Relaxed structures: amorphous Co78B14W8

A learned potential made each cell by melting and quenching, and DFT then relaxed it at 0 K.

A cell of the glass, with its volume free (14 B, 78 Co and 8 W atoms), relaxed in r2SCAN:
100
Lattice="10.1667 0 0 0 10.1667 0 0 0 10.1667" pbc="T T T"
Co 6.037 2.659 0.139
Co 0.771 6.205 0.091
Co 3.651 6.395 0.163
Co 9.937 4.117 0.688
Co 8.425 6.093 0.709
Co 7.024 0.535 0.843
Co 7.74 8.357 0.768
Co 4.662 0.465 0.913
Co 3.693 2.428 0.878
B 5.746 8.856 0.891
Co 2.352 4.505 1.005
Co 9.554 10.099 1.035
Co 2.011 0.526 1.251
Co 4.831 4.434 1.312
Co 5.807 6.682 1.468
Co 7.116 4.374 1.56
B 1.294 8.886 1.707
Co 0.259 2.132 1.772
Co 8.105 2.265 1.897
B 2.15 2.62 2.034
B 10.029 5.824 1.983
Co 9.778 7.881 2.036
Co 1.8 6.797 2.057
W 3.682 8.488 2.086
Co 5.667 2.316 2.515
B 6.448 8.426 2.465
Co 3.693 5.759 2.764
Co 1.012 4.226 2.884
Co 8.06 9.799 2.877
Co 3.45 1.021 3.015
Co 5.561 10.066 3.038
Co 8.784 4.564 3.144
Co 0.235 0.233 3.18
W 7.781 6.839 3.246
Co 3.625 3.443 3.314
Co 5.887 4.936 3.447
B 7.186 3.292 3.661
Co 1.586 8.657 3.681
Co 5.191 7.426 3.765
Co 1.467 2.105 3.9
Co 0.292 6.334 3.913
Co 9.289 2.511 4.016
Co 7.125 1.349 4.318
Co 9.376 8.574 4.359
Co 2.882 6.937 4.53
Co 3.781 9.331 4.539
B 5.111 0.776 4.794
Co 2.197 4.54 4.896
Co 5.419 2.942 5.015
W 6.847 9.014 5.043
B 6.436 6.588 5.115
Co 9.277 0.582 5.276
Co 3.271 1.724 5.298
Co 7.238 4.661 5.316
Co 9.727 4.409 5.536
Co 4.622 5.253 5.459
Co 1.46 0.043 5.674
B 0.866 5.903 5.762
W 8.652 6.73 5.832
Co 0.922 7.809 5.785
Co 0.849 2.507 6.056
Co 4.742 7.595 6.126
B 2.8 8.347 6.14
Co 8.154 2.604 6.283
Co 6.034 1.155 6.598
B 7.812 0.356 6.781
B 1.287 4.556 6.822
Co 2.585 6.285 6.809
W 4.055 10.099 6.861
W 3.338 3.538 6.97
Co 6.463 6.329 7.145
W 9.398 8.91 7.087
Co 6.674 8.749 7.431
W 6.008 3.691 7.46
Co 8.252 4.854 7.538
Co 2.099 1.328 7.609
Co 9.681 1.257 7.609
Co 0.245 6.261 7.718
Co 1.669 8.797 7.816
Co 4.441 5.844 8.019
Co 0.031 3.587 8.175
Co 3.824 8.069 8.285
Co 7.25 1.653 8.53
Co 4.521 1.867 8.594
Co 8.157 7.116 8.616
Co 1.967 4.832 8.821
Co 5.645 9.989 9.033
Co 8.267 9.806 9.115
B 9.382 5.344 9.197
Co 0.721 0.147 9.299
Co 3.114 0.124 9.324
Co 4.056 4.017 9.373
Co 5.944 7.53 9.372
Co 7.999 3.77 9.566
Co 6.205 5.239 9.572
Co 9.951 8.149 9.646
Co 1.633 2.48 9.783
Co 9.275 1.882 9.871
B 4.284 8.625 10.129
Co 2.158 8.308 10.156

A cell of the glass, with its volume free (14 B, 78 Co and 8 W atoms), relaxed in r2SCAN:
100
Lattice="10.1705 0 0 0 10.1705 0 0 0 10.1705" pbc="T T T"
Co 4.848 0.179 0.086
W 6.038 3.67 0.053
Co 7.804 10.035 0.114
Co 2.531 1.261 0.237
Co 8.677 2.212 0.192
Co 5.378 6.156 0.207
B 3.319 5.459 0.279
Co 9.828 6.04 0.292
Co 0.168 0.152 0.647
Co 3.404 3.431 0.963
B 2.795 7.004 0.965
Co 0.962 7.918 1.119
Co 8.661 8.176 1.235
Co 1.01 2.658 1.349
Co 1.594 5.338 1.391
Co 6.712 1.373 1.646
Co 4.123 8.343 1.613
Co 7.774 5.863 1.676
Co 6.32 9.19 1.761
Co 9.652 4.189 1.884
B 5.884 4.941 1.878
Co 7.516 3.593 2.015
Co 2.215 9.794 2.063
Co 3.993 5.644 2.232
Co 4.509 0.666 2.284
Co 9.104 1.568 2.387
Co 5.992 7.054 2.368
Co 5.11 3.082 2.537
B 0.852 1.061 2.633
B 8.027 10.079 2.627
W 9.947 6.445 2.885
Co 2.736 1.87 3.049
Co 2.222 7.273 3.022
W 10.096 9.121 3.109
Co 2.211 4.156 3.213
B 4.239 7.305 3.386
Co 7.79 8.015 3.528
Co 6 5.126 3.895
W 7.271 2.306 3.97
Co 8.37 4.684 4.042
Co 6.428 9.998 3.966
W 3.621 9.346 4.101
W 0.206 2.809 4.156
Co 1.324 0.304 4.504
Co 4.876 1.523 4.545
Co 4.236 3.774 4.547
Co 8.86 0.509 4.714
Co 3.413 6.03 4.714
Co 5.66 7.547 4.783
Co 1.054 5.693 4.875
Co 9.321 7.283 5.132
Co 1.55 8.036 5.165
B 2.367 4.27 5.272
Co 2.508 2.147 5.393
Co 7.159 6.048 5.708
Co 7.549 8.804 5.838
Co 6.24 3.62 5.971
Co 9.389 5.005 6.011
Co 5.234 9.593 5.989
Co 6.796 1.193 6.111
Co 8.669 2.734 6.126
Co 3.769 7.751 6.253
Co 0.368 1.288 6.484
Co 4.897 5.616 6.536
Co 2.603 10.089 6.485
Co 1.038 3.694 6.609
Co 10.023 9.105 6.625
B 8.511 0.348 6.706
B 0.455 6.865 6.701
Co 4.4 1.445 6.835
Co 3.578 3.66 6.881
Co 2.366 5.761 7.082
Co 8.477 6.801 7.404
Co 6.068 7.563 7.384
B 8.353 4.45 7.628
Co 1.91 8.098 7.615
B 5.399 3.595 7.823
Co 2.16 2.04 7.91
Co 7.204 2.683 8.145
Co 4.311 9.212 8.075
Co 6.277 0.312 8.192
Co 6.575 5.247 8.192
Co 0.041 5.472 8.217
Co 7.89 8.917 8.169
Co 9.751 3.017 8.284
Co 1.225 0.048 8.541
Co 9.176 0.729 8.549
Co 4.025 6.984 8.609
B 3.269 0.526 8.713
Co 4.113 4.676 8.877
Co 4.509 2.17 9.024
W 10.044 8.202 9.114
W 1.737 4.006 9.326
Co 1.823 6.557 9.417
B 0.656 1.853 9.601
Co 7.669 6.918 9.631
Co 8.391 4.467 9.699
Co 5.887 8.353 9.689
B 6.487 1.524 9.792
Co 2.732 8.872 9.876

A cell of the glass, with its volume free (14 B, 78 Co and 8 W atoms), relaxed in r2SCAN:
100
Lattice="10.1756 0 0 0 10.1756 0 0 0 10.1756" pbc="T T T"
B 0.235 7.591 0.069
Co 3.252 0.497 0.242
Co 7.624 5.313 0.197
Co 8.985 9.2 0.208
Co 5.458 9.801 0.154
Co 6.924 7.931 0.275
Co 9.999 5.475 0.403
Co 5.327 6.321 0.454
B 3.732 7.393 0.684
Co 3.471 4.701 0.8
Co 0.891 0.23 1.132
Co 1.857 6.405 1.111
B 0.406 2.215 1.17
Co 4.292 2.584 1.182
Co 8.759 1.301 1.265
Co 8.746 7.189 1.586
Co 1.363 3.89 1.745
Co 5.938 4.395 1.733
Co 6.542 2.022 1.845
Co 8.76 3.6 1.898
B 6.723 6.451 1.912
Co 0.606 8.198 1.938
Co 7.062 9.874 1.903
W 3.039 9.039 2.052
Co 5.447 8.152 2.202
Co 4.815 0.398 2.323
Co 3.894 6.382 2.518
W 2.502 1.638 2.64
Co 9.115 9.589 2.686
Co 0.186 5.633 2.837
B 2.187 5.402 3.046
Co 0.058 1.895 3.15
Co 3.742 4.051 3.139
Co 8.109 5.566 3.176
Co 7.395 7.893 3.562
Co 7.922 1.409 3.688
Co 6.787 3.725 3.726
Co 0.958 9.999 3.704
Co 5.862 5.965 3.814
W 2.046 7.637 3.933
W 4.918 2.122 3.96
Co 1.417 3.7 4.224
Co 9.74 7.511 4.227
Co 8.994 3.517 4.337
Co 4.581 7.81 4.435
W 6.121 9.929 4.476
Co 3.431 10.02 4.507
B 1.267 5.672 4.633
Co 3.281 5.596 4.942
B 7.942 6.334 4.988
Co 8.818 9.544 4.974
Co 9.708 5.387 5.427
Co 1.939 1.501 5.56
Co 9.711 1.631 5.625
Co 6.849 2.438 5.647
Co 3.358 3.314 5.575
Co 5.369 4.581 5.606
B 3.07 8.332 5.793
B 7.793 0.738 5.872
Co 6.497 7.31 5.913
W 0.933 9.305 6.029
Co 4.526 1.308 6.247
Co 1.413 6.846 6.331
B 7.279 9.193 6.319
B 9.491 3.621 6.391
Co 7.577 4.715 6.383
Co 4.93 9.032 6.559
B 2.999 10.096 6.589
Co 1.459 4.436 6.719
W 8.91 7.483 6.746
Co 4.249 6.752 6.757
Co 6.428 0.698 7.395
Co 8.938 0.018 7.463
Co 5.73 3.136 7.525
Co 3.783 4.594 7.541
Co 0.554 2.436 7.662
Co 8.273 2.469 7.722
Co 3.055 2.327 7.78
Co 2.698 8.338 7.771
Co 9.372 4.924 8.024
W 6.312 6.171 8.179
Co 1.719 0.405 8.271
Co 6.99 8.675 8.268
Co 4.154 0.091 8.351
Co 0.279 8.69 8.442
B 7.368 4.232 8.451
Co 1.02 6.5 8.656
Co 4.73 8.068 8.986
Co 3.379 6.22 9.102
Co 1.7 4.343 9.157
Co 8.737 7.059 9.16
Co 9.919 1.014 9.374
Co 5.239 1.806 9.407
B 3.675 3.31 9.403
Co 7.415 0.621 9.546
Co 5.397 4.284 9.561
Co 9.662 3.308 9.826
Co 7.313 2.936 10.042
Co 2.163 8.452 10.006
Co 1.933 2.269 10.064

A cell of the glass, with its volume free (14 B, 78 Co and 8 W atoms), relaxed in r2SCAN:
100
Lattice="10.1785 0 0 0 10.1785 0 0 0 10.1785" pbc="T T T"
Co 7.29 3.312 0.101
Co 5.348 4.903 0.192
Co 3.976 6.797 0.241
Co 10.025 0.444 0.369
Co 5.264 2.293 0.362
W 1.126 2.942 0.546
B 3.72 3.564 0.602
Co 8.169 9.078 0.666
Co 7.164 0.937 0.764
Co 9.177 6.794 0.793
Co 2.185 0.45 0.898
Co 4.412 0.316 1.002
Co 9.172 4.286 1.11
W 6.577 6.95 1.375
B 7.023 4.78 1.592
Co 2.786 4.933 1.639
B 2.402 6.92 1.619
W 0.754 8.545 1.641
Co 9.165 1.999 1.754
Co 3.516 8.516 2.016
Co 0.672 5.685 2.075
Co 3.076 2.362 2.223
B 9.317 10.091 2.208
Co 5.021 3.815 2.265
Co 5.887 9.21 2.436
Co 5.531 1.561 2.689
Co 7.475 3.075 2.661
Co 4.516 6.217 2.674
Co 8.278 8.167 2.728
Co 0.949 0.802 2.752
Co 7.645 0.467 3.14
W 0.757 3.397 3.071
W 8.411 5.628 3.187
Co 3.522 0.313 3.414
Co 2.447 6.702 3.713
Co 0.09 7.208 3.657
Co 3.175 4.334 3.924
Co 6.421 7.064 3.9
Co 6.184 4.607 4.005
Co 1.842 9.025 4.12
Co 9.623 9.437 4.08
B 7.073 8.902 4.241
Co 9.414 1.73 4.318
Co 4.355 8.297 4.279
Co 5.611 0.136 4.67
Co 1.931 1.699 4.725
Co 6.834 2.212 4.703
Co 4.332 2.388 4.663
Co 0.748 5.087 4.777
Co 8.518 3.904 4.953
Co 4.694 6.013 5.135
B 0.486 0.35 5.2
B 0.337 3.12 5.309
Co 8.487 7.73 5.287
B 2.572 5.615 5.535
B 9.31 5.876 5.511
W 7.91 0.071 5.819
Co 7.285 5.834 5.841
Co 0.858 7.297 5.801
Co 2.22 3.677 6.051
Co 6.106 8.025 6.109
Co 6.039 3.892 6.218
Co 3.184 7.505 6.187
Co 2.02 9.818 6.307
Co 4.266 9.664 6.449
B 4.205 3.249 6.519
Co 5.563 1.517 6.679
Co 0.155 1.566 6.742
Co 8.098 2.312 6.751
Co 10.007 9.131 6.763
Co 9.824 4.181 6.94
Co 3.054 1.59 7.043
Co 3.869 5.295 7.201
B 8.054 8.422 7.189
Co 1.476 5.649 7.45
Co 9.218 6.616 7.474
Co 6.047 5.949 7.717
B 3.12 3.496 7.855
Co 7.707 4.206 7.927
Co 6.325 9.606 7.866
Co 1.712 8.137 7.964
Co 4.544 7.831 8.124
Co 1.224 3.093 8.273
W 8.648 0.155 8.489
Co 5.098 3.514 8.452
B 2.983 6.613 8.578
Co 4.414 0.362 8.74
W 1.299 0.477 8.661
Co 6.717 1.708 8.659
Co 7.545 7.806 9.012
Co 9.227 2.523 9.172
Co 10.098 5.028 9.261
Co 10.025 8.342 9.328
Co 2.815 4.698 9.403
Co 3.135 2.17 9.479
B 5.807 6.844 9.493
Co 7.679 5.588 9.661
Co 2.936 8.812 9.807
Co 1.467 6.641 10.002
Co 5.588 8.864 10.115
